Relaxed structures: IrNiSi4

In IrNiSi4, every Ir atom was replaced by Rh, Pd or Pt. Each began in the structure of IrNiSi4, and the atoms and the lattice relaxed within its symmetry.

IrNiSi4 (R-3m), relaxed in LDA (Quantum ESPRESSO):
{"group": "R-3m", "cell": {"a": 3.892, "c": 19.101}, "sites": [["Ir", "3b", 0, 0, 0.5], ["Ni", "3a", 0, 0, 0], ["Si", "6c", 0, 0, 0.1211], ["Si", "6c", 0, 0, 0.3722]]}

IrNiSi4 (R-3m), relaxed in OFR2 (VASP):
{"group": "R-3m", "cell": {"a": 3.914, "c": 19.225}, "sites": [["Ir", "3b", 0, 0, 0.5], ["Ni", "3a", 0, 0, 0], ["Si", "6c", 0, 0, 0.1211], ["Si", "6c", 0, 0, 0.3723]]}

RhNiSi4 (R-3m), relaxed in LDA (Quantum ESPRESSO):
{"group": "R-3m", "cell": {"a": 3.864, "c": 19.072}, "sites": [["Ni", "3a", 0, 0, 0], ["Rh", "3b", 0, 0, 0.5], ["Si", "6c", 0, 0, 0.1214], ["Si", "6c", 0, 0, 0.3731]]}

RhNiSi4 (R-3m), relaxed in OFR2 (VASP):
{"group": "R-3m", "cell": {"a": 3.886, "c": 19.204}, "sites": [["Ni", "3a", 0, 0, 0], ["Rh", "3b", 0, 0, 0.5], ["Si", "6c", 0, 0, 0.1213], ["Si", "6c", 0, 0, 0.3731]]}

PdNiSi4 (R-3m), relaxed in r2SCAN (VASP):
{"group": "R-3m", "cell": {"a": 3.938, "c": 19.467}, "sites": [["Ni", "3a", 0, 0, 0], ["Pd", "3b", 0, 0, 0.5], ["Si", "6c", 0, 0, 0.1192], ["Si", "6c", 0, 0, 0.371]]}

PdNiSi4 (R-3m), relaxed in LDA (Quantum ESPRESSO):
{"group": "R-3m", "cell": {"a": 3.911, "c": 19.302}, "sites": [["Ni", "3a", 0, 0, 0], ["Pd", "3b", 0, 0, 0.5], ["Si", "6c", 0, 0, 0.1193], ["Si", "6c", 0, 0, 0.3709]]}

PdNiSi4 (R-3m), relaxed in OFR2 (VASP):
{"group": "R-3m", "cell": {"a": 3.93, "c": 19.494}, "sites": [["Ni", "3a", 0, 0, 0], ["Pd", "3b", 0, 0, 0.5], ["Si", "6c", 0, 0, 0.119], ["Si", "6c", 0, 0, 0.3712]]}

PtNiSi4 (R-3m), relaxed in r2SCAN (VASP) (doubtful: two programs disagree under PBEsol):
{"group": "R-3m", "cell": {"a": 3.961, "c": 19.317}, "sites": [["Ni", "3a", 0, 0, 0], ["Pt", "3b", 0, 0, 0.5], ["Si", "6c", 0, 0, 0.1198], ["Si", "6c", 0, 0, 0.3699]]}

PtNiSi4 (R-3m), relaxed in LDA (Quantum ESPRESSO):
{"group": "R-3m", "cell": {"a": 3.935, "c": 19.181}, "sites": [["Ni", "3a", 0, 0, 0], ["Pt", "3b", 0, 0, 0.5], ["Si", "6c", 0, 0, 0.1197], ["Si", "6c", 0, 0, 0.3697]]}

PtNiSi4 (R-3m), relaxed in OFR2 (VASP):
{"group": "R-3m", "cell": {"a": 3.958, "c": 19.33}, "sites": [["Ni", "3a", 0, 0, 0], ["Pt", "3b", 0, 0, 0.5], ["Si", "6c", 0, 0, 0.1197], ["Si", "6c", 0, 0, 0.37]]}
